Relaxed structures from a DFT study of the As vacancy at the Ga core of the 90° Shockley partial in GaAs (F-43m)

They can include metastable forms and reference structures, such as a clean host or a free molecule. Learned potentials proposed many of the starting structures, and made any amorphous part.

The defect in the dipole's cell (As287Ga288, charge +2, net moment 1 μB), relaxed in r2SCAN:
575
Lattice="19.6274 -19.6999 0.0151 21.968 19.6999 -0.0305 0 0 16.0337" pbc="T T T"
Ga 22.737 -15.996 0.011
As 15.686 -13.531 0.012
As 22.632 -13.541 0.008
Ga 18.007 -12.709 0.012
Ga 24.915 -12.692 0.009
As 10.978 -10.264 0.021
As 17.97 -10.247 0.011
As 24.883 -10.246 0.006
Ga 13.303 -9.409 0.016
Ga 20.29 -9.433 0.008
As 20.318 -6.973 0.011
As 27.2 -6.991 0.002
As 13.335 -6.917 0.002
Ga 22.638 -6.153 0.006
Ga 29.502 -6.196 0.02
Ga 8.581 -6.148 0.007
Ga 15.686 -6.117 0.027
As 22.751 -3.693 0.005
As 29.559 -3.74 0.014
As 15.785 -3.65 0.044
Ga 3.802 -2.869 0.003
Ga 25.073 -2.867 -0.004
Ga 18.156 -2.849 0.024
Ga 1.124 0.417 0.014
Ga 7.844 0.408 0.007
Ga 20.783 0.426 0.024
As 35.455 2.825 0.003
As 21.122 2.87 0.008
As 14.397 3.06 -0.006
Ga 23.461 3.703 0.001
Ga 37.767 3.71 -0.013
Ga 16.677 3.793 0.005
As 30.6 6.096 0.03
As 16.723 6.217 0.007
As 23.574 6.158 0.001
Ga 32.94 6.944 -0.001
Ga 19.017 7.009 0
Ga 25.906 6.967 0.004
As 12.135 9.423 -0.011
As 25.941 9.428 -0.002
As 19.028 9.451 0.004
Ga 14.432 10.217 0.029
Ga 28.266 10.242 0.009
Ga 21.324 10.271 -0.006
As 21.281 12.724 -0.01
As 28.236 12.708 -0.012
Ga 16.691 13.471 -0.008
Ga 23.582 13.543 -0.016
As 23.471 15.998 -0.027
Ga 18.856 16.803 -0.022
As 3.473 -0.416 0.065
As 18.426 -0.401 0.074
Ga 30.585 3.611 0.085
As 14.405 12.653 0.07
Ga 31.872 -3.013 0.216
Ga 14.019 0.671 0.157
Ga 11.665 0.894 0.608
As 32.434 -0.624 0.723
As 34.73 -0.614 1.738
As 12.177 -3.485 1.904
As 28.78 -0.477 1.948
Ga 24.307 0.424 1.936
As 10.993 2.879 1.909
Ga 8.708 7.01 1.946
As 16.996 -16.815 2.011
Ga 19.301 -15.984 2.014
As 19.178 -13.532 2.013
As 26.064 -13.534 1.997
Ga 14.473 -12.751 2.016
Ga 21.483 -12.715 2.01
As 14.466 -10.264 2.013
As 21.442 -10.26 2.009
As 28.31 -10.26 1.99
Ga 30.615 -9.497 2.001
Ga 9.812 -9.422 2.028
Ga 16.801 -9.434 2.018
Ga 23.744 -9.436 2.009
As 30.604 -7.073 2.009
As 16.835 -6.961 2.026
As 23.766 -6.983 2.008
As 9.81 -6.925 2.011
Ga 19.174 -6.151 2.017
Ga 26.071 -6.177 2.004
Ga 12.143 -6.047 1.98
As 5.009 -3.687 2.015
As 19.29 -3.69 2.023
As 26.159 -3.72 2
Ga 35.107 -3.033 2.009
Ga 21.631 -2.861 2.007
Ga 28.463 -2.934 2.014
Ga 7.312 -2.808 2.002
Ga 14.638 -2.734 2.026
As 21.945 -0.413 1.992
Ga 39.292 0.433 1.971
As 4.269 2.866 1.996
As 17.684 2.877 2.023
As 24.625 2.868 1.992
Ga 34.16 3.566 2.007
Ga 6.534 3.72 1.975
Ga 20.003 3.697 2.015
Ga 27.002 3.662 2
Ga 13.222 3.83 1.987
As 27.082 6.131 2.002
As 34.103 6.067 1.995
As 13.272 6.246 1.999
As 20.118 6.153 2.008
Ga 29.432 6.927 2.041
Ga 15.577 6.997 2.013
Ga 22.429 6.983 2.006
As 15.582 9.43 2.028
As 22.466 9.441 2.002
As 29.455 9.415 2.014
Ga 17.874 10.249 2.01
Ga 24.781 10.261 2
As 17.835 12.695 2.008
As 24.752 12.723 1.993
Ga 20.12 13.529 1.997
Ga 27.067 13.551 1.99
As 20.012 15.982 1.983
Ga 22.292 16.819 1.979
As 21.988 19.277 1.986
Ga 32.89 -6.295 2.117
Ga 4.675 0.42 2.058
Ga 17.288 0.437 2.096
As 31.708 2.767 2.138
As 32.853 -3.865 2.241
As 7.081 -0.358 2.173
As 14.884 -0.298 2.224
Ga 31.028 0.394 2.451
As 38.089 -0.426 3.911
Ga 27.633 0.401 3.904
Ga 35.701 0.415 3.877
As 9.87 6.238 3.936
As 20.463 -16.823 4.015
Ga 22.756 -15.997 4.014
As 15.681 -13.543 4.015
As 22.632 -13.548 4.012
Ga 18.004 -12.718 4.014
Ga 24.922 -12.727 4.005
As 10.977 -10.277 4.028
As 17.971 -10.257 4.016
As 24.871 -10.281 4.008
Ga 27.163 -9.48 3.999
Ga 13.298 -9.405 4.007
Ga 20.291 -9.441 4.013
As 20.323 -6.982 4.015
As 27.157 -7.047 4.008
As 13.319 -6.905 3.991
Ga 29.465 -6.331 4.013
Ga 22.638 -6.156 4.01
Ga 8.622 -6.127 4.027
Ga 15.675 -6.107 4.023
As 29.455 -3.917 4.003
As 36.241 -3.761 4.032
As 22.749 -3.701 4.008
As 8.549 -3.616 4.027
As 15.76 -3.635 4.029
Ga 10.966 -3.208 3.993
Ga 3.796 -2.878 4.017
Ga 25.066 -2.88 4.001
Ga 18.147 -2.848 4.022
As 3.502 -0.422 4.022
As 25.33 -0.426 3.975
Ga 1.166 0.425 3.997
Ga 20.826 0.424 4.014
As 28.143 2.823 4.026
As 7.653 2.893 3.982
As 14.268 2.912 3.988
As 21.136 2.87 4.011
As 35.424 2.857 3.995
Ga 16.572 3.709 4.02
Ga 23.475 3.697 4
Ga 37.763 3.699 3.977
Ga 9.87 3.815 3.959
As 16.677 6.158 4.019
As 23.585 6.157 4.004
Ga 32.939 6.928 4.009
Ga 12.151 7.044 3.998
Ga 18.981 6.973 4.01
Ga 25.916 6.971 4.004
As 19.013 9.423 4.01
As 25.953 9.439 4.002
As 12.132 9.464 4.009
Ga 14.443 10.209 4.04
Ga 21.311 10.255 4.007
Ga 28.282 10.258 4.011
As 21.276 12.711 4.001
As 28.261 12.738 3.999
Ga 16.692 13.49 4.02
Ga 23.577 13.534 3.996
As 23.468 15.989 3.985
Ga 18.857 16.822 3.98
As 18.454 -0.402 4.061
Ga 30.568 3.602 4.134
As 30.593 6.088 4.074
As 14.424 12.635 4.081
Ga 31.664 -3.041 4.245
Ga 8.429 0.518 4.154
Ga 13.498 0.54 4.22
As 31.144 -0.638 4.772
Ga 10.936 0.512 5.025
As 28.84 -0.625 5.763
As 34.779 -0.479 5.923
Ga 39.265 0.424 5.923
As 10.982 2.894 5.896
As 16.975 -16.821 6.013
Ga 19.289 -15.994 6.015
As 19.169 -13.539 6.02
As 26.071 -13.527 6.009
Ga 14.51 -12.708 6.019
Ga 21.477 -12.724 6.016
As 21.434 -10.268 6.018
As 28.316 -10.261 6.003
As 14.483 -10.237 6.009
Ga 30.612 -9.473 6.032
Ga 9.811 -9.43 6.037
Ga 16.814 -9.423 6.017
Ga 23.736 -9.447 6.01
As 16.846 -6.959 6.013
As 23.753 -6.998 6.015
As 30.602 -7.046 6.041
As 9.815 -6.936 6.035
Ga 19.182 -6.151 6.016
Ga 26.058 -6.207 6.014
Ga 12.161 -6.107 6.017
As 26.12 -3.76 6.014
As 5.007 -3.699 6.02
As 19.299 -3.694 6.014
As 12.213 -3.588 6.044
Ga 28.419 -3.029 5.988
Ga 21.639 -2.864 6.012
Ga 35.079 -2.941 6.018
Ga 14.637 -2.766 6.044
As 6.991 -0.376 5.993
As 21.947 -0.416 6.011
Ga 4.634 0.424 6.009
Ga 24.279 0.434 5.996
As 4.28 2.873 5.999
As 17.68 2.872 6.02
As 24.609 2.877 6.011
Ga 6.549 3.728 5.987
Ga 20.005 3.695 6.012
Ga 26.969 3.69 6.003
Ga 34.239 3.684 6.037
Ga 13.216 3.813 5.959
As 34.157 6.146 6.012
As 13.263 6.233 6.004
As 20.118 6.152 6.013
As 27.07 6.15 6.015
Ga 8.723 7.002 5.96
Ga 15.568 6.991 6.023
Ga 22.432 6.978 6.008
As 15.581 9.425 6.043
As 22.468 9.436 6.009
As 29.449 9.432 6.025
Ga 17.876 10.236 6.015
Ga 24.783 10.255 6.008
As 17.845 12.679 6.012
As 24.753 12.717 6.001
Ga 20.123 13.536 6.003
Ga 27.068 13.542 6.008
As 20.015 15.993 5.988
Ga 22.298 16.829 5.987
As 21.998 19.288 5.955
Ga 32.898 -6.284 6.095
Ga 7.305 -2.819 6.061
As 14.851 -0.308 6.127
Ga 17.281 0.435 6.053
Ga 29.416 6.954 6.052
As 32.866 -3.851 6.174
As 31.91 2.821 6.152
Ga 32.55 0.44 6.458
As 10.463 -0.349 7.526
As 25.487 -0.425 7.937
Ga 27.885 0.414 7.898
Ga 35.936 0.391 7.878
Ga 9.895 3.765 7.913
As 20.459 -16.822 8.016
Ga 22.752 -15.997 8.012
As 15.684 -13.531 8.027
As 22.637 -13.541 8.016
Ga 18.006 -12.709 8.026
Ga 24.92 -12.69 8
As 10.979 -10.269 8.044
As 17.969 -10.247 8.026
As 24.885 -10.244 8.012
Ga 13.31 -9.433 8.019
Ga 20.29 -9.434 8.022
Ga 27.186 -9.44 8.007
As 13.349 -6.954 8.005
As 20.319 -6.975 8.025
As 27.2 -6.992 8.02
Ga 22.638 -6.155 8.021
Ga 29.502 -6.196 8.038
Ga 8.603 -6.126 8.041
Ga 15.695 -6.139 8.019
As 36.231 -3.787 8.005
As 8.531 -3.658 8.046
As 15.804 -3.675 8.011
As 22.753 -3.694 8.019
As 29.557 -3.74 8.033
Ga 3.82 -2.864 8.031
Ga 18.172 -2.864 8.02
Ga 25.074 -2.867 8.012
Ga 10.836 -2.76 7.962
As 3.537 -0.406 8.03
As 18.486 -0.417 8.005
As 38.236 -0.433 7.958
Ga 1.165 0.423 8.003
Ga 8.089 0.437 8.012
Ga 20.824 0.425 8
As 35.453 2.826 8.019
As 7.658 2.884 7.994
As 21.132 2.871 8.016
As 28.18 2.851 7.984
As 14.315 3.037 8.005
Ga 23.469 3.707 8.013
Ga 37.766 3.711 8.001
Ga 16.631 3.755 8.023
As 30.6 6.095 8.049
As 9.861 6.199 7.957
As 16.704 6.191 8.027
As 23.579 6.162 8.017
Ga 32.938 6.941 8.019
Ga 12.141 7.015 8.007
Ga 19.003 6.995 8.019
Ga 25.911 6.973 8.02
As 12.134 9.436 8.013
As 19.023 9.442 8.022
As 25.948 9.436 8.017
Ga 14.434 10.222 8.048
Ga 21.322 10.268 8.013
Ga 28.273 10.254 8.029
As 21.285 12.724 8.008
As 28.254 12.724 8.015
Ga 16.691 13.473 8.009
Ga 23.587 13.547 8.006
As 23.484 16.004 7.993
Ga 18.855 16.803 7.994
Ga 30.585 3.609 8.103
As 14.406 12.657 8.089
Ga 31.87 -3.013 8.234
Ga 13.982 0.639 8.227
As 32.429 -0.624 8.742
Ga 11.582 0.625 9.461
As 34.727 -0.612 9.756
As 12.234 -3.598 9.894
Ga 24.313 0.425 9.948
As 10.972 2.955 9.934
As 16.997 -16.811 10.023
Ga 19.303 -15.981 10.023
As 19.178 -13.528 10.026
As 26.055 -13.501 9.997
Ga 14.474 -12.75 10.034
Ga 21.484 -12.713 10.02
As 14.466 -10.265 10.032
As 21.44 -10.257 10.025
As 28.312 -10.263 10.006
Ga 30.613 -9.492 10.025
Ga 9.812 -9.41 10.05
Ga 16.8 -9.434 10.033
Ga 23.743 -9.437 10.02
As 30.603 -7.069 10.03
As 16.833 -6.962 10.038
As 23.763 -6.983 10.025
As 9.824 -6.916 10.039
Ga 19.172 -6.153 10.031
Ga 26.069 -6.177 10.021
Ga 12.168 -6.08 9.977
As 5.036 -3.669 10.041
As 19.291 -3.691 10.034
As 26.155 -3.719 10.02
Ga 35.106 -3.031 10.025
Ga 21.633 -2.861 10.021
Ga 28.46 -2.933 10.033
Ga 14.658 -2.832 10.005
As 28.774 -0.476 9.969
As 21.953 -0.412 9.995
Ga 4.699 0.429 10.034
Ga 17.471 0.436 10.033
Ga 39.298 0.436 9.971
As 4.259 2.871 10.005
As 17.708 2.883 10.025
As 24.631 2.87 10.005
Ga 34.16 3.566 10.025
Ga 20.021 3.707 10.021
Ga 27.005 3.665 10.015
Ga 6.504 3.765 9.969
Ga 13.219 3.843 10.012
As 27.085 6.134 10.018
As 34.104 6.066 10.014
As 20.127 6.16 10.023
As 13.272 6.256 10.026
Ga 8.713 7.006 9.958
Ga 15.579 6.999 10.033
Ga 22.438 6.99 10.021
As 15.583 9.431 10.046
As 22.473 9.448 10.019
As 29.459 9.421 10.032
Ga 17.875 10.249 10.027
Ga 24.788 10.271 10.019
As 17.835 12.695 10.024
As 24.765 12.733 10.012
Ga 20.12 13.53 10.012
Ga 27.082 13.568 10.019
As 20.012 15.983 9.998
Ga 22.292 16.822 9.991
As 21.996 19.281 9.967
Ga 32.889 -6.293 10.135
Ga 7.354 -2.794 10.073
As 15.152 -0.405 10.091
As 7.109 -0.333 10.127
Ga 29.433 6.932 10.058
As 31.708 2.767 10.156
As 32.852 -3.864 10.259
Ga 31.023 0.394 10.471
As 11.794 -0.404 11.704
Ga 11.166 -2.794 11.949
As 38.099 -0.424 11.92
Ga 27.625 0.402 11.925
Ga 35.708 0.416 11.892
As 20.452 -16.822 12.026
Ga 22.741 -15.992 12.027
As 15.682 -13.537 12.036
As 22.626 -13.543 12.026
Ga 18.005 -12.713 12.032
Ga 24.913 -12.718 12.019
As 10.98 -10.274 12.045
As 17.968 -10.25 12.037
As 24.867 -10.275 12.024
Ga 27.163 -9.483 12.016
Ga 13.301 -9.4 12.03
Ga 20.289 -9.437 12.032
As 20.316 -6.977 12.036
As 27.156 -7.049 12.025
As 13.321 -6.909 12.013
Ga 29.463 -6.329 12.032
Ga 22.633 -6.156 12.03
Ga 15.676 -6.116 12.043
Ga 8.664 -6.022 12.045
As 29.453 -3.916 12.021
As 36.241 -3.761 12.047
As 22.741 -3.697 12.029
As 8.69 -3.51 12.046
Ga 3.786 -2.876 12.026
Ga 18.155 -2.851 12.038
Ga 25.059 -2.877 12.021
As 3.473 -0.419 11.986
As 25.317 -0.423 12
Ga 1.148 0.424 11.986
Ga 20.86 0.426 12.029
As 28.141 2.824 12.044
As 14.296 2.898 11.99
As 21.15 2.874 12.02
As 35.428 2.858 12.011
As 7.573 3.01 12.003
Ga 16.597 3.706 12.03
Ga 23.485 3.703 12.013
Ga 37.767 3.702 11.993
Ga 9.852 3.817 11.974
As 9.855 6.241 11.964
As 16.686 6.155 12.033
As 23.594 6.164 12.019
Ga 32.94 6.931 12.026
Ga 12.14 7.037 12.026
Ga 18.988 6.973 12.027
Ga 25.925 6.983 12.019
As 19.014 9.422 12.026
As 12.131 9.459 12.029
As 25.967 9.453 12.018
Ga 21.312 10.255 12.023
Ga 28.297 10.289 12.027
As 21.275 12.71 12.016
As 28.302 12.775 12.016
Ga 16.691 13.49 12.036
Ga 23.575 13.534 12.011
As 23.46 15.989 11.998
Ga 18.857 16.823 11.994
As 15.771 -3.646 12.051
As 18.505 -0.406 12.072
Ga 14.064 0.444 12.09
As 30.594 6.09 12.091
Ga 14.441 10.207 12.057
As 14.424 12.633 12.097
Ga 8.037 0.621 12.24
Ga 30.567 3.604 12.151
Ga 31.663 -3.04 12.263
As 31.143 -0.637 12.791
Ga 10.261 0.605 13.268
As 28.837 -0.623 13.781
As 34.786 -0.478 13.939
Ga 39.269 0.423 13.938
As 10.958 2.905 13.94
As 16.974 -16.822 14.031
Ga 19.286 -15.995 14.034
As 19.169 -13.539 14.038
As 26.047 -13.5 14.04
Ga 14.51 -12.699 14.043
Ga 21.477 -12.723 14.036
As 21.432 -10.267 14.037
As 28.312 -10.261 14.023
As 14.48 -10.224 14.038
Ga 30.61 -9.474 14.05
Ga 9.813 -9.413 14.046
Ga 16.812 -9.413 14.042
Ga 23.735 -9.45 14.032
As 23.751 -6.999 14.034
As 9.823 -6.919 14.044
As 16.837 -6.947 14.047
Ga 26.056 -6.207 14.03
Ga 12.165 -6.068 14.033
Ga 19.175 -6.143 14.042
As 26.118 -3.76 14.031
As 4.991 -3.709 14.024
As 19.287 -3.683 14.047
As 12.229 -3.577 14.039
Ga 28.417 -3.027 14.006
Ga 21.63 -2.859 14.037
Ga 35.082 -2.941 14.034
Ga 7.287 -2.82 14.011
As 6.736 -0.406 14.046
Ga 4.459 0.415 14.04
Ga 24.264 0.436 14.026
As 4.236 2.876 14.022
As 17.706 2.877 14.034
As 24.604 2.878 14.031
Ga 13.24 3.747 13.997
Ga 20.022 3.698 14.024
Ga 26.967 3.691 14.021
Ga 6.491 3.766 14.031
As 34.159 6.148 14.028
As 13.261 6.187 14.011
As 20.126 6.154 14.029
As 27.071 6.152 14.032
Ga 8.71 7.003 13.986
Ga 15.562 6.978 14.037
Ga 22.438 6.978 14.023
As 22.469 9.436 14.024
As 29.453 9.438 14.039
Ga 17.873 10.231 14.03
Ga 24.783 10.253 14.021
As 17.842 12.675 14.027
As 24.748 12.712 14.014
Ga 20.12 13.534 14.017
Ga 27.06 13.536 14.009
As 20.01 15.992 14.003
Ga 22.292 16.829 14
As 22.002 19.29 13.966
As 30.602 -7.047 14.058
Ga 32.899 -6.284 14.111
Ga 14.641 -2.796 14.081
As 21.924 -0.409 14.057
Ga 17.365 0.433 14.082
Ga 34.243 3.685 14.054
Ga 29.416 6.96 14.066
As 15.577 9.415 14.058
As 32.867 -3.851 14.19
As 14.996 -0.35 14.176
As 31.912 2.823 14.168
Ga 32.555 0.442 14.473
As 10.083 -0.462 15.527
Ga 10.785 -2.808 15.921
Ga 27.882 0.415 15.916
Ga 35.942 0.389 15.896
As 20.447 -16.825 16.042
Ga 27.183 -9.438 16.026
As 36.232 -3.788 16.022
As 8.486 -3.688 16.026
As 25.483 -0.424 15.958
As 38.245 -0.433 15.978
As 7.636 2.879 16
As 28.179 2.852 16.001
Ga 9.877 3.774 15.958
As 9.852 6.203 15.983
Ga 12.143 6.998 16.013
